Relaxed crystal structures

La4Nd4O7S4 (Cm), relaxed in r2SCAN:
{"group": "Cm", "cell": {"a": 13.781, "b": 8.034, "c": 9.794, "beta": 134.71}, "sites": [["La", "2a", 0, 0, 0], ["La", "2a", 0.4953, 0, 0.9891], ["La", "4b", 0.2418, 0.2416, 0.4836], ["Nd", "2a", 0.1091, 0, 0.6567], ["Nd", "2a", 0.603, 0, 0.6557], ["Nd", "4b", 0.3589, 0.2492, 0.1554], ["O", "2a", 0.2823, 0, 0.658], ["O", "2a", 0.3189, 0, 0.9879], ["O", "2a", 0.8196, 0, 0.9838], ["O", "4b", 0.0305, 0.2519, 0.1552], ["O", "4b", 0.0738, 0.2531, 0.4924], ["S", "2a", 0.3068, 0, 0.3203], ["S", "2a", 0.8056, 0, 0.3242], ["S", "4b", 0.053, 0.2472, 0.8224]]}

La2HgO2S2 (P42/nmc), relaxed in r2SCAN:
{"group": "P4_2/nmc", "origin": 2, "cell": {"a": 4.022, "c": 17.944}, "sites": [["La", "4d", 0.25, 0.25, 0.0696], ["Hg", "2a", 0.75, 0.25, 0.75], ["O", "4c", 0.75, 0.25, 0.5015], ["S", "4d", 0.25, 0.25, 0.3414]]}

La2HgO2S2 (C2/m), relaxed in r2SCAN:
{"group": "C2/m", "cell": {"a": 20.065, "b": 4.068, "c": 4.055, "beta": 83.78}, "sites": [["Hg", "2a", 0, 0, 0], ["S", "4i", 0.1132, 0, 0.8196], ["La", "4i", 0.3123, 0, 0.7192], ["O", "4i", 0.2498, 0, 0.2514]]}
